Relaxed point defects in MgSe2Ca2F2 (R-3m)

Each is one defect in a periodic cell, named by the atoms that it adds and removes. Nearby atoms may have rearranged, and its site needn't be the most stable one. Unless it was free, the lattice is the bulk crystal's, which may come from another functional.

One F vacancy (Ca14F13Mg7Se14, charge -1), relaxed in r2SCAN:
48
Lattice="7.9135 6.8533 0 -1.9784 10.2799 0 0 4.5689 9.7919" pbc="T T T"
Mg 3.967 6.847 0.005
Mg 1.986 10.273 0.002
Mg 5.933 17.126 0.01
Se -0.004 2.291 1.481
Se 1.975 5.708 1.512
Se 0.007 9.133 1.484
Se 3.958 9.13 1.514
Se 1.974 12.564 1.509
Se 5.94 12.566 1.507
Se 3.953 15.98 1.49
Ca -0.002 4.545 3.33
Ca 1.956 8.002 3.328
Ca 3.956 11.42 3.318
Ca 1.995 14.859 3.329
Ca 5.95 7.985 3.38
Ca -0.022 11.413 3.379
Ca 5.933 14.863 3.378
F 0.029 6.82 4.111
F 3.913 6.838 4.112
F 2.019 10.27 4.109
F 5.929 10.315 4.112
F 0.014 13.743 4.113
F 3.929 13.677 4.11
F 0 4.574 5.67
F 1.979 7.99 5.666
F 5.805 8.063 5.704
F 3.962 11.418 5.664
F 0.123 11.485 5.699
F 5.932 14.701 5.7
F 1.974 14.843 5.67
Ca 3.955 6.848 6.447
Ca 0.005 6.851 6.446
Ca 1.989 10.277 6.443
Ca 5.938 10.286 6.449
Ca 0.005 13.706 6.447
Ca 3.956 13.699 6.448
Ca 5.935 17.137 6.394
Se 0.006 9.149 8.248
Se 1.983 5.708 8.263
Se 3.947 9.14 8.274
Se 1.993 12.562 8.273
Se 5.937 12.557 8.277
Se 3.957 15.988 8.258
Se 5.933 19.417 8.253
Mg 1.967 7.995 9.785
Mg 0 11.429 9.779
Mg 5.941 14.852 9.783
Mg 3.955 18.277 9.786

One F vacancy (Ca14F13Mg7Se14, charge -2, atomic moments summing to 0.3 μB), relaxed in r2SCAN:
48
Lattice="7.9135 6.8533 0 -1.9784 10.2799 0 0 4.5689 9.7919" pbc="T T T"
Mg 1.987 10.269 0.02
Mg 3.958 13.707 0.009
Se -0.005 2.284 1.449
Se 1.976 5.701 1.504
Se -0.012 9.146 1.494
Se 3.973 9.112 1.525
Se 1.97 12.571 1.517
Se 5.948 12.564 1.52
Se 3.969 15.994 1.472
Ca 1.928 8.003 3.331
Ca 3.943 11.397 3.32
Ca 0.008 4.493 3.355
Ca 5.986 7.973 3.433
Ca -0.043 11.46 3.412
Ca 2.06 14.903 3.363
Ca 5.892 14.854 3.411
F 0.062 6.801 4.1
F 3.816 6.852 4.095
F 2.045 10.244 4.102
F 5.893 10.388 4.097
F 3.913 13.593 4.096
F 0.064 13.79 4.081
F 0.01 4.633 5.689
F 1.977 7.997 5.683
F 5.657 8.166 5.708
F 3.956 11.409 5.682
F 0.264 11.5 5.689
F 5.989 14.588 5.695
F 1.91 14.793 5.695
Ca 5.873 17.154 6.33
Ca 3.989 6.799 6.411
Ca 0.037 6.86 6.449
Ca 2.027 10.264 6.449
Ca 5.971 10.301 6.424
Ca -0.043 13.667 6.411
Ca 3.952 13.753 6.419
Se -0.012 9.169 8.231
Se 1.996 5.696 8.262
Se 3.955 9.125 8.289
Se 1.997 12.574 8.284
Se 5.929 12.562 8.271
Se 3.962 15.993 8.29
Se 5.931 19.399 8.264
Mg 1.969 8.001 9.775
Mg 0.005 11.431 9.787
Mg 3.962 11.412 9.79
Mg 7.911 11.417 9.777
Mg 5.943 14.851 9.783

One Se vacancy (Ca14F14Mg7Se13, charge -2), loosely relaxed in r2SCAN:
48
Lattice="7.9135 6.8533 0 -1.9784 10.2799 0 0 4.5689 9.7919" pbc="T T T"
Mg -0.003 0.026 0.023
Mg 3.955 6.84 0.002
Mg 4.09 13.606 0.039
Mg -0.209 6.742 0.072
Mg 5.945 10.449 0.08
Se 0.021 2.356 1.533
Se 1.914 5.718 1.508
Se -0.047 9.105 1.504
Se 3.986 9.189 1.538
Se 2.031 12.54 1.507
Se 3.982 15.903 1.525
Ca 5.969 7.905 3.311
Ca 2.032 8.059 3.323
Ca 0.013 11.422 3.338
Ca 1.892 14.861 3.325
Ca -0.204 4.677 3.392
Ca 4.179 11.547 3.385
Ca 5.941 14.585 3.372
F 3.951 6.846 4.073
F 0.193 6.979 4.098
F 5.964 10.038 4.109
F 1.859 10.235 4.122
F 0.091 13.629 4.12
F 3.747 13.798 4.101
F 5.976 17.247 4.101
F 3.786 11.32 5.65
F 5.924 15.036 5.639
F 0.173 4.482 5.669
F 5.908 7.862 5.651
F 2.072 8.012 5.673
F 0.005 11.426 5.701
F 1.907 14.922 5.674
Ca -0.148 6.768 6.36
Ca 3.96 6.855 6.449
Ca 5.945 10.48 6.361
Ca 4.113 13.615 6.358
Ca 5.921 17.191 6.426
Ca 1.946 10.228 6.459
Ca 0.08 13.685 6.46
Se -0.021 9.116 8.248
Se 5.912 19.439 8.248
Se 1.96 5.717 8.27
Se 3.991 9.148 8.272
Se 2.006 12.55 8.283
Se 3.972 15.958 8.258
Se 5.938 12.583 8.39
Mg 2.009 7.996 9.774
Mg 1.969 14.825 9.775

One Se vacancy (Ca14F14Mg7Se13, charge -1, atomic moments summing to 0.3 μB), loosely relaxed in r2SCAN:
48
Lattice="7.9135 6.8533 0 -1.9784 10.2799 0 0 4.5689 9.7919" pbc="T T T"
Mg 7.9 6.873 0.004
Mg 4.079 13.621 0.049
Mg -0.152 6.767 0.06
Mg 5.944 10.457 0.086
Se 0.007 2.336 1.519
Se 1.931 5.717 1.514
Se -0.046 9.112 1.507
Se 3.989 9.165 1.524
Se 2.026 12.545 1.512
Se 3.975 15.927 1.519
Ca -0.148 4.649 3.346
Ca 5.963 7.932 3.319
Ca 2.012 8.041 3.326
Ca 0.009 11.419 3.334
Ca 4.121 11.511 3.34
Ca 5.938 14.65 3.338
Ca 1.916 14.852 3.329
F 3.955 6.847 4.1
F 0.13 6.935 4.106
F 5.952 10.116 4.108
F 1.94 10.267 4.113
F 0.028 13.674 4.116
F 3.819 13.768 4.106
F 5.96 17.17 4.101
F 0.076 4.527 5.665
F 5.925 7.933 5.666
F 2.021 8 5.678
F 0.004 11.42 5.677
F 3.882 11.373 5.655
F 1.948 14.88 5.682
F 5.925 14.929 5.65
Ca -0.05 6.818 6.414
Ca 5.936 10.345 6.414
Ca 4.008 13.671 6.417
Ca 5.932 17.148 6.425
Ca 3.963 6.857 6.454
Ca 1.976 10.261 6.451
Ca 0.033 13.693 6.451
Se 1.97 5.714 8.275
Se -0.012 9.13 8.257
Se 3.974 9.141 8.273
Se 1.988 12.551 8.279
Se 5.936 12.573 8.308
Se 3.971 15.973 8.269
Se 5.925 19.417 8.258
Mg 2.003 7.999 9.787
Mg 3.956 11.413 9.78
Mg 1.972 14.821 9.784

One Se vacancy (Ca14F14Mg7Se13, charge -3, atomic moments summing to 0.3 μB), loosely relaxed in r2SCAN:
48
Lattice="7.9135 6.8533 0 -1.9784 10.2799 0 0 4.5689 9.7919" pbc="T T T"
Mg -0.005 0.031 0.013
Mg -0.283 6.786 0.176
Mg 4.312 13.512 0.177
Mg 5.885 10.566 0.275
Se 0.047 2.33 1.536
Se 1.928 5.7 1.517
Se 3.933 9.076 1.543
Se 0 9.203 1.497
Se 2.062 12.549 1.491
Se 4 15.897 1.517
Ca -0.317 4.709 3.295
Ca 5.972 7.896 3.302
Ca 2.013 8.039 3.321
Ca 0.032 11.426 3.332
Ca 5.948 14.593 3.322
Ca 1.905 14.864 3.315
Ca 4.155 11.488 3.352
F 3.948 6.839 4.075
F 0.158 7.013 4.086
F 5.939 10.003 4.139
F 1.869 10.221 4.137
F 0.157 13.597 4.124
F 3.75 13.793 4.091
F 5.985 17.259 4.103
F 0.186 4.515 5.59
F 5.903 7.814 5.637
F 3.784 11.317 5.649
F 5.922 15.039 5.621
F 2.053 7.996 5.676
F 0.007 11.413 5.701
F 1.913 14.935 5.669
Ca 4.126 13.616 6.348
Ca -0.158 6.772 6.35
Ca 5.935 10.503 6.36
Ca 0.07 13.69 6.436
Ca 5.922 17.186 6.431
Ca 3.961 6.86 6.452
Ca 1.94 10.227 6.478
Se 2.012 12.565 8.245
Se 5.902 19.474 8.192
Se 1.953 5.731 8.262
Se -0.047 9.12 8.279
Se 3.971 9.149 8.255
Se 3.967 15.961 8.256
Se 5.94 12.585 8.384
Mg 2.009 8.01 9.778
Mg 3.937 11.393 9.779
Mg 1.993 14.82 9.78

One Ca vacancy (Ca13F14Mg7Se14, charge -2), relaxed in r2SCAN:
48
Lattice="7.9135 6.8533 0 -1.9784 10.2799 0 0 4.5689 9.7919" pbc="T T T"
Mg 3.961 6.858 0.022
Se -0.004 2.287 1.528
Se 1.97 5.723 1.505
Se 0.021 9.138 1.529
Se 1.948 12.549 1.534
Se 5.926 12.6 1.542
Se 3.944 15.984 1.547
Se 3.997 9.138 1.556
Ca -0.01 4.611 3.339
Ca 2.013 7.983 3.344
Ca 1.936 14.824 3.343
Ca 5.978 7.974 3.385
Ca -0.041 11.401 3.372
Ca 3.95 11.43 3.355
Ca 5.934 14.897 3.386
F 5.943 17.134 4.038
F 3.909 6.761 4.105
F 0.105 6.856 4.103
F 2.051 10.199 4.101
F 5.971 10.391 4.106
F 3.851 13.694 4.105
F -0.063 13.799 4.102
F 5.542 8.233 5.57
F 0.41 11.656 5.559
F 5.932 14.377 5.569
F -0.009 4.596 5.689
F 2 7.989 5.691
F 3.953 11.427 5.688
F 1.955 14.832 5.691
Ca -0.006 6.876 6.471
Ca 3.984 6.851 6.469
Ca 1.967 10.278 6.462
Ca 5.946 10.277 6.465
Ca -0.016 13.687 6.468
Ca 3.958 13.72 6.467
Se 1.979 5.709 8.28
Se -0.009 9.146 8.259
Se 3.95 9.148 8.314
Se 1.991 12.568 8.312
Se 5.929 12.561 8.32
Se 3.953 15.989 8.28
Se 5.929 19.431 8.272
Mg -0.045 11.411 9.72
Mg 5.943 14.901 9.734
Mg 3.988 18.26 9.733
Mg 1.92 8.021 9.755
Mg 2.023 14.87 9.772
Mg 5.936 21.65 9.769

One Ca vacancy (Ca13F14Mg7Se14, charge -1, atomic moments summing to 0.7 μB), relaxed in r2SCAN:
48
Lattice="7.9135 6.8533 0 -1.9784 10.2799 0 0 4.5689 9.7919" pbc="T T T"
Mg 1.959 3.441 0.017
Mg 3.965 6.856 0.033
Mg -1.959 10.237 0.016
Mg 2.038 10.289 0.005
Se 0.007 2.302 1.512
Se 1.983 5.716 1.495
Se 0.039 9.138 1.523
Se 1.976 12.549 1.527
Se 5.94 12.603 1.529
Se 3.957 15.972 1.531
Se 4.013 9.134 1.55
Ca 0 4.612 3.344
Ca 2.025 7.983 3.347
Ca 1.948 14.823 3.348
Ca 5.991 7.974 3.393
Ca -0.028 11.402 3.379
Ca 3.963 11.429 3.357
Ca 5.945 14.904 3.394
F 5.954 17.141 4.027
F 3.912 6.757 4.095
F 0.105 6.859 4.092
F 2.053 10.204 4.092
F 5.977 10.389 4.095
F 3.852 13.693 4.098
F -0.056 13.8 4.094
F 5.528 8.236 5.572
F 0.397 11.657 5.566
F 5.921 14.379 5.574
F -0.014 4.595 5.691
F 1.99 7.992 5.693
F 3.947 11.428 5.688
F 1.945 14.834 5.696
Ca -0.023 6.867 6.441
Ca 3.967 6.852 6.445
Ca 1.963 10.285 6.437
Ca 5.924 10.28 6.439
Ca -0.025 13.695 6.447
Ca 3.94 13.718 6.447
Se -0.056 9.168 8.245
Se 1.955 5.729 8.288
Se 3.922 9.142 8.315
Se 5.922 12.54 8.323
Se 1.971 12.571 8.317
Se 3.945 15.992 8.28
Se 5.912 19.405 8.261
Mg -0.023 11.428 9.767
Mg 5.932 14.883 9.769
Mg 3.981 18.253 9.757

One interstitial F atom (Ca14F15Mg7Se14, charge +1), loosely relaxed in r2SCAN:
50
Lattice="7.9135 6.8533 0 -1.9784 10.2799 0 0 4.5689 9.7919" pbc="T T T"
Mg -0.202 6.484 0.015
Mg 2.177 10.646 0.026
Mg 3.907 13.803 0.039
Mg 1.932 3.442 0.052
Mg 5.91 10.243 0.055
Mg 3.961 6.853 0.161
Se 0.479 8.854 0.72
Se 0.014 2.212 1.534
Se 1.935 5.676 1.571
Se 3.958 9.209 1.561
Se 1.933 12.62 1.593
Se 5.859 12.572 1.58
Se 4.017 16.023 1.565
F -0.136 9.22 3.212
Ca 1.837 8.057 3.313
Ca -0.051 4.534 3.383
Ca 5.849 8.054 3.393
Ca 3.898 11.478 3.435
Ca 1.94 14.904 3.398
Ca 5.909 14.89 3.431
Ca -0.047 11.439 3.452
F -0.084 6.738 4.142
F 3.889 6.86 4.133
F 2.024 10.36 4.167
F 5.838 10.363 4.189
F -0.055 13.72 4.183
F 3.93 13.767 4.174
F 5.762 17.296 4.229
F -0.072 4.551 5.735
F 1.891 8.044 5.657
F 5.771 8.094 5.719
F 1.928 14.839 5.738
F 5.874 14.89 5.718
F 0.015 11.469 5.765
F 3.754 11.567 5.823
Ca -0.073 6.838 6.434
Ca 3.882 6.93 6.45
Ca 1.893 10.239 6.459
Ca 5.831 10.311 6.506
Ca -0.093 13.768 6.486
Ca 3.921 13.821 6.477
Ca 5.892 17.2 6.47
Se 1.932 5.796 8.255
Se -0.065 9.078 8.261
Se 3.851 9.214 8.337
Se 5.815 12.601 8.285
Se 3.94 16.092 8.267
Se 5.848 19.435 8.269
Se 1.771 12.675 8.566
Mg 7.821 11.484 9.653

One interstitial Se atom (Ca14F14Mg7Se15, charge -2), loosely relaxed in r2SCAN:
50
Lattice="7.9135 6.8533 0 -1.9784 10.2799 0 0 4.5689 9.7919" pbc="T T T"
Mg -0.006 6.886 0.12
Mg 3.907 6.919 0.131
Mg 7.838 6.913 0.101
Mg 1.94 10.319 0.094
Mg 5.85 10.308 0.133
Mg 3.915 13.745 0.092
Mg 1.948 3.467 0.17
Se 1.949 12.594 1.536
Se -0.077 2.347 1.632
Se 1.945 5.768 1.645
Se -0.015 9.157 1.629
Se 3.881 9.192 1.623
Se 5.848 12.661 1.638
Se 3.933 16.024 1.555
Ca 5.784 8.006 3.446
Ca -0.172 11.382 3.365
Ca -0.135 4.682 3.451
Ca 4.001 11.37 3.53
Ca 1.885 14.788 3.51
Ca 5.952 14.972 3.508
Ca 1.98 8.005 3.58
F 3.921 6.824 4.187
F -0.079 6.873 4.218
F 6.083 10.146 4.17
F 5.733 17.265 4.195
F 1.736 3.844 4.262
F 3.953 14.343 4.253
F 3.405 9.487 4.837
F 0.057 9.659 5.137
Se 1.813 12.207 5.064
F 5.036 12.108 5.407
F 5.907 7.989 5.812
F -0.078 4.662 5.862
F 1.869 7.689 5.876
F 5.888 14.868 5.86
F 1.903 15.13 5.896
Ca 5.942 10.323 6.497
Ca 3.854 13.74 6.484
Ca 5.934 17.043 6.509
Ca -0.156 6.855 6.574
Ca 3.96 6.981 6.563
Ca 1.867 9.973 6.563
Ca 0.061 13.923 6.568
Se 5.988 19.416 8.262
Se 3.95 9.226 8.384
Se 5.863 12.603 8.447
Se 3.937 16.036 8.374
Se 1.903 5.783 8.456
Se -0.07 9.145 8.481
Se 1.937 12.598 8.501

One interstitial Se atom (Ca14F14Mg7Se15, charge -1, atomic moments summing to 0.7 μB), loosely relaxed in r2SCAN:
50
Lattice="7.9135 6.8533 0 -1.9784 10.2799 0 0 4.5689 9.7919" pbc="T T T"
Mg -0.068 6.835 0.08
Mg 3.945 6.874 0.131
Mg 7.843 6.906 0.093
Mg 1.915 10.358 0.118
Mg 3.941 13.772 0.138
Mg 1.914 3.5 0.196
Mg 5.845 10.295 0.154
Se -0.016 9.1 1.505
Se 1.926 5.8 1.585
Se 3.837 9.155 1.579
Se 5.841 12.639 1.64
Se 3.951 16.035 1.576
Se -0.065 2.338 1.655
Se 1.942 12.586 1.687
Ca -0.142 11.274 3.319
Ca -0.127 4.666 3.439
Ca 5.8 8.003 3.452
Ca 4.018 11.328 3.537
Ca 1.9 14.897 3.533
Ca 5.988 14.97 3.514
Ca 1.919 8.021 3.589
F -0.105 6.822 4.218
F 3.929 6.857 4.189
F 6.058 10.151 4.171
F 1.79 4.018 4.297
F 3.962 14.425 4.3
F 5.827 17.274 4.275
F 0.401 9.469 4.73
F 3.391 9.494 4.821
Se 1.754 12.248 5.2
F 4.973 12.103 5.425
F 5.892 7.987 5.819
F -0.122 4.65 5.874
F 1.887 7.606 5.885
F 5.942 14.933 5.866
F 1.901 15.146 5.924
Ca 1.883 9.85 6.517
Ca 5.912 10.33 6.509
Ca 3.918 13.805 6.492
Ca -0.162 6.839 6.575
Ca 3.958 6.973 6.582
Ca -0.017 14.033 6.572
Ca 5.798 17.09 6.601
Se 1.922 12.534 8.325
Se 5.962 19.429 8.262
Se -0.106 9.153 8.419
Se 3.948 9.194 8.424
Se 3.886 16.044 8.439
Se 1.918 5.829 8.5
Se 5.858 12.608 8.458

One interstitial Se atom (Ca14F14Mg7Se15, charge -3, atomic moments summing to 0.3 μB), loosely relaxed in r2SCAN:
50
Lattice="7.9135 6.8533 0 -1.9784 10.2799 0 0 4.5689 9.7919" pbc="T T T"
Mg 1.947 3.468 0.14
Mg -0.018 6.872 0.101
Mg 3.874 6.907 0.122
Mg 7.841 6.875 0.097
Mg 1.922 10.303 0.085
Mg 5.851 10.302 0.142
Mg 3.919 13.743 0.121
Se 1.938 12.597 1.516
Se -0.054 2.328 1.634
Se 1.924 5.751 1.598
Se -0.028 9.117 1.584
Se 3.856 9.172 1.631
Se 3.908 16.026 1.558
Se 5.864 12.599 1.673
Ca -0.226 11.287 3.441
Ca -0.079 4.593 3.519
Ca 5.814 7.993 3.456
Ca 3.992 11.347 3.523
Ca 1.939 14.863 3.513
Ca 5.989 14.9 3.505
Ca 1.916 7.996 3.63
F 6.001 10.155 4.139
F -0.098 6.804 4.228
F 3.928 6.848 4.206
F 5.702 17.073 4.17
F 3.993 14.397 4.285
F 1.903 4.6 4.485
F 0.372 9.47 4.79
F 3.381 9.518 4.836
Se 1.791 12.298 4.966
F 4.973 12.071 5.441
F 5.863 7.955 5.807
F -0.176 4.651 5.905
F 1.883 7.673 5.92
F 5.956 14.921 5.874
F 2.028 15.101 5.994
Ca 1.866 10.033 6.502
Ca 5.943 10.274 6.478
Ca -0.019 13.844 6.505
Ca 3.868 13.755 6.489
Ca 5.868 17.18 6.496
Ca -0.147 6.84 6.579
Ca 3.926 6.937 6.584
Se 1.898 5.761 8.44
Se -0.084 9.164 8.407
Se 3.933 9.218 8.36
Se 1.93 12.584 8.449
Se 3.941 16.042 8.409
Se 5.902 19.434 8.398
Se 5.853 12.607 8.464

One interstitial Ca atom (Ca15F14Mg7Se14, charge +2), loosely relaxed in r2SCAN:
50
Lattice="7.9135 6.8533 0 -1.9784 10.2799 0 0 4.5689 9.7919" pbc="T T T"
Mg 0.007 0.104 0.123
Mg 4.066 6.827 0.122
Mg 5.872 10.229 0.11
Mg 3.938 13.661 0.14
Mg 2.056 3.444 0.157
Mg 1.969 10.361 0.152
Ca 0.029 6.885 0.466
Se -0.004 2.352 1.57
Se 3.924 9.106 1.556
Se 1.994 12.583 1.637
Se 4.027 15.979 1.56
Se 2.134 5.651 1.688
Se 0.009 9.312 1.691
Se 5.815 12.487 1.677
Ca -0.005 4.567 3.421
Ca 2.02 7.991 3.432
Ca 5.917 8.017 3.368
Ca 3.933 11.374 3.425
Ca -0.03 11.515 3.42
Ca 2.084 14.857 3.439
Ca 5.925 14.859 3.414
F 0.008 6.89 4.163
F 4.003 6.872 4.197
F 2.045 10.233 4.221
F 5.969 10.259 4.194
F 3.972 13.687 4.213
F 0.017 13.759 4.23
F 5.854 17.134 4.18
F -0.002 4.663 5.736
F 5.876 8.015 5.743
F -0.035 11.36 5.694
F 4.035 11.392 5.749
F 5.903 14.82 5.734
F 2.031 7.922 5.755
F 2.04 14.928 5.759
Ca 2.306 10.08 6.448
Ca 5.618 16.977 6.417
Ca -0.022 6.885 6.49
Ca 5.979 10.311 6.5
Ca 3.996 13.669 6.511
Ca 0.03 14.121 6.456
Ca 3.991 6.865 6.551
Mg 0.002 11.433 7.542
Se 1.992 12.579 8.248
Se 0.007 9.143 8.274
Se 5.962 12.569 8.342
Se 5.952 19.447 8.253
Se 1.979 5.816 8.413
Se 4.044 9.126 8.407
Se 3.929 15.946 8.39

One interstitial Ca atom (Ca15F14Mg7Se14, charge +1, atomic moments summing to 0.3 μB), relaxed in r2SCAN:
50
Lattice="7.9135 6.8533 0 -1.9784 10.2799 0 0 4.5689 9.7919" pbc="T T T"
Mg 0.005 0.132 0.116
Mg 4.044 6.819 0.105
Mg 5.858 10.23 0.133
Mg 2.069 3.426 0.154
Mg 1.956 10.343 0.186
Mg 3.914 13.656 0.15
Ca 0.047 6.889 0.454
Se 4.052 15.997 1.528
Se -0.011 2.364 1.566
Se 3.929 9.074 1.576
Se 2.138 5.636 1.689
Se -0.014 9.305 1.708
Se 5.841 12.525 1.662
Se 1.998 12.601 1.673
Ca -0.017 4.581 3.411
Ca 1.993 7.982 3.431
Ca 5.934 7.969 3.418
Ca 3.955 11.357 3.413
Ca 0.011 11.56 3.421
Ca 2.17 14.919 3.477
Ca 5.876 14.886 3.463
F 0.029 6.866 4.155
F 3.917 6.913 4.18
F 2.1 10.182 4.191
F 5.969 10.287 4.175
F 3.976 13.585 4.189
F -0.077 13.773 4.213
F 6.046 17.29 4.237
F -0.034 4.657 5.742
F 5.828 8.149 5.749
F 4.024 11.403 5.748
F 0.364 11.538 5.69
F 6.014 14.729 5.748
F 2.019 7.924 5.768
F 1.922 14.85 5.758
Ca 5.432 16.87 6.346
Ca 2.299 10.104 6.436
Ca 4.03 6.815 6.502
Ca 0.014 6.86 6.499
Ca 5.95 10.347 6.5
Ca 3.956 13.746 6.479
Ca -0.02 14.051 6.458
Mg -0.069 11.363 7.481
Se 5.91 19.434 8.238
Se -0.004 9.098 8.272
Se 1.974 12.56 8.28
Se 5.938 12.59 8.344
Se 1.984 5.787 8.4
Se 4.032 9.109 8.391
Se 3.893 15.932 8.473

One interstitial Mg atom (Ca14F14Mg8Se14, charge +2), loosely relaxed in r2SCAN:
50
Lattice="7.9135 6.8533 0 -1.9784 10.2799 0 0 4.5689 9.7919" pbc="T T T"
Mg 3.96 13.707 0.018
Mg 1.974 7.987 0.706
Se 0 2.28 1.507
Se 1.982 5.723 1.534
Se 0.013 9.128 1.544
Se 3.944 9.126 1.539
Se 5.871 12.51 1.562
Se 1.964 12.626 1.551
Se 4.04 15.956 1.565
Ca -0.033 4.544 3.346
Ca 5.967 7.983 3.349
Ca 3.91 11.428 3.384
Ca -0.009 11.457 3.357
Ca 5.949 14.81 3.38
Ca 2.002 14.871 3.38
Ca 1.981 7.991 3.618
F 0.029 6.852 4.148
F 3.947 6.869 4.147
F 5.898 10.263 4.092
F -0.007 13.742 4.097
F 3.964 13.706 4.123
F 5.967 17.122 4.097
F 1.966 10.248 4.16
F -0.039 4.562 5.662
F 5.951 7.983 5.658
F 3.939 11.424 5.69
F -0.001 11.451 5.672
F 5.946 14.846 5.683
F 1.989 14.86 5.684
F 1.984 7.986 5.812
Ca 5.907 10.267 6.404
Ca -0.043 13.738 6.407
Ca 3.99 13.729 6.432
Ca 5.953 17.155 6.407
Ca -0.021 6.832 6.463
Ca 4.006 6.83 6.465
Ca 1.977 10.279 6.482
Se 1.96 12.607 8.136
Se 1.958 5.731 8.264
Se -0.017 9.112 8.259
Se 3.959 9.09 8.273
Se 5.961 12.558 8.259
Se 4.016 16.013 8.268
Se 5.883 19.457 8.253
Mg -0.424 11.218 9.66
Mg 4.351 11.177 9.69
Mg 2.001 15.285 9.66
Mg 0.019 4.592 9.776
Mg 1.942 7.992 9.774
Mg 5.955 14.816 9.78

One interstitial Mg atom (Ca14F14Mg8Se14, charge +1, atomic moments summing to 0.3 μB), relaxed in r2SCAN:
50
Lattice="7.9135 6.8533 0 -1.9784 10.2799 0 0 4.5689 9.7919" pbc="T T T"
Mg 0.012 0.02 0.002
Mg 3.972 13.723 0.015
Mg 1.949 8.022 0.709
Se 0.011 2.303 1.521
Se 1.964 5.709 1.46
Se 3.946 9.152 1.518
Se -0.041 9.104 1.567
Se 5.872 12.489 1.569
Se 1.968 12.673 1.573
Se 3.996 15.975 1.561
Ca 5.991 8.023 3.347
Ca 0.05 4.597 3.403
Ca 0.015 11.399 3.353
Ca 3.903 11.42 3.392
Ca 5.881 14.819 3.379
Ca 1.895 14.928 3.436
Ca 1.965 7.833 3.657
F -0.132 6.901 4.132
F 4.076 6.959 4.117
F 1.98 10.244 4.143
F 5.872 10.261 4.095
F 0.001 13.596 4.081
F 3.972 13.677 4.122
F 5.958 17.128 4.085
F -0.13 4.483 5.688
F 5.986 7.992 5.669
F 0 11.419 5.678
F 3.944 11.419 5.703
F 2.12 14.813 5.704
F 5.92 14.88 5.691
F 1.976 8.106 5.84
Ca 0.07 6.778 6.418
Ca 3.924 6.784 6.418
Ca 5.887 10.229 6.417
Ca 4.036 13.722 6.439
Ca -0.028 13.829 6.367
Ca 5.962 17.158 6.405
Ca 1.964 10.317 6.474
Se 1.97 12.635 8.126
Se -0.016 9.087 8.241
Se 1.968 5.72 8.319
Se 3.954 9.072 8.259
Se 5.989 12.559 8.252
Se 4.027 16.038 8.254
Se 5.912 19.459 8.258
Mg 4.317 11.198 9.648
Mg -0.41 11.181 9.669
Mg 2.051 15.321 9.685
Mg 1.943 7.976 9.76
Mg 5.965 14.819 9.767

F in place of one Se atom (Ca14F15Mg7Se13, charge +1), loosely relaxed in r2SCAN:
49
Lattice="7.9135 6.8533 0 -1.9784 10.2799 0 0 4.5689 9.7919" pbc="T T T"
Mg 1.985 10.297 0
Se -0.031 2.328 1.498
Se 1.913 5.741 1.49
Se -0.023 9.087 1.495
Se 4.008 9.173 1.486
Se 2.032 12.574 1.497
Se 3.973 15.925 1.489
F 5.94 12.563 2.644
Ca -0.08 4.614 3.34
Ca 1.994 8.027 3.329
Ca 5.947 7.952 3.327
Ca -0.007 11.429 3.305
Ca 4.04 11.471 3.326
Ca 5.941 14.756 3.337
Ca 1.941 14.86 3.332
F 0.057 6.879 4.129
F 3.949 6.863 4.095
F 5.943 10.199 4.112
F 1.977 10.303 4.074
F -0.005 13.712 4.096
F 3.911 13.754 4.113
F 5.945 17.114 4.09
F -0.014 11.43 5.649
F 3.975 11.433 5.629
F -0.01 4.554 5.66
F 5.94 7.947 5.676
F 1.979 8.027 5.67
F 5.949 14.84 5.666
F 1.968 14.882 5.672
Ca 3.951 6.844 6.437
Ca 0.029 6.861 6.447
Ca 5.94 10.232 6.413
Ca 1.962 10.309 6.383
Ca -0.012 13.724 6.424
Ca 3.98 13.728 6.413
Ca 5.945 17.125 6.422
Se 3.883 9.173 8.21
Se 5.948 12.484 8.214
Se 2.038 12.61 8.213
Se 1.981 5.712 8.282
Se -0.046 9.173 8.326
Se 4.01 16.016 8.342
Se 5.94 19.354 8.333
Mg 0.194 11.54 9.619
Mg 5.946 14.616 9.618
Mg 3.752 18.389 9.62
Mg 1.957 7.998 9.789
Mg 3.96 11.419 9.785
Mg -1.967 14.832 9.789

F in place of one Ca atom (Ca13F15Mg7Se14, charge +1), loosely relaxed in r2SCAN:
49
Lattice="7.9135 6.8533 0 -1.9784 10.2799 0 0 4.5689 9.7919" pbc="T T T"
Mg 1.781 9.826 0.056
Mg 6.237 10.178 0.065
Se 2.021 5.765 1.424
Se 5.924 12.578 1.392
Se 0.145 2.273 1.528
Se -0.032 9.032 1.544
Se 4.049 9.175 1.478
Se 1.915 12.587 1.51
Se 3.995 16.109 1.552
Ca 0.104 4.618 3.302
Ca 2.071 7.977 3.338
Ca 1.997 14.931 3.314
Ca 6.066 8.061 3.426
Ca -0.039 11.287 3.444
Ca 4.014 11.434 3.371
Ca 5.918 14.877 3.413
F 0.069 13.71 3.949
F 0.172 6.837 4.036
F 4.012 6.842 4.038
F 2.082 10.213 4.03
F 6.048 10.448 4.025
F 3.876 13.713 4.024
F 5.953 17.106 4.042
F 6.008 14.266 5.523
F 0.123 4.603 5.625
F 5.599 8.348 5.57
F 0.444 11.621 5.574
F 1.91 14.852 5.585
F 2.074 7.983 5.662
F 4 11.418 5.652
Ca 0.069 13.703 6.33
Ca 4.131 6.847 6.367
Ca 0.083 6.865 6.377
Ca 2.03 10.243 6.38
Ca 6.002 10.385 6.392
Ca 3.998 13.809 6.39
F 3.859 15.89 7.076
Se -0.046 9.152 8.173
Se 2.072 12.525 8.207
Se 6.053 19.531 8.182
Se 2.144 5.741 8.291
Se 4.011 9.164 8.308
Se 5.995 12.621 8.301
Se 3.221 16.483 9.468
Mg 0.013 11.365 9.634
Mg 1.896 8.127 9.663
Mg 4.256 18.814 9.71
Mg 4.035 11.468 9.773
Mg -1.898 14.876 9.764
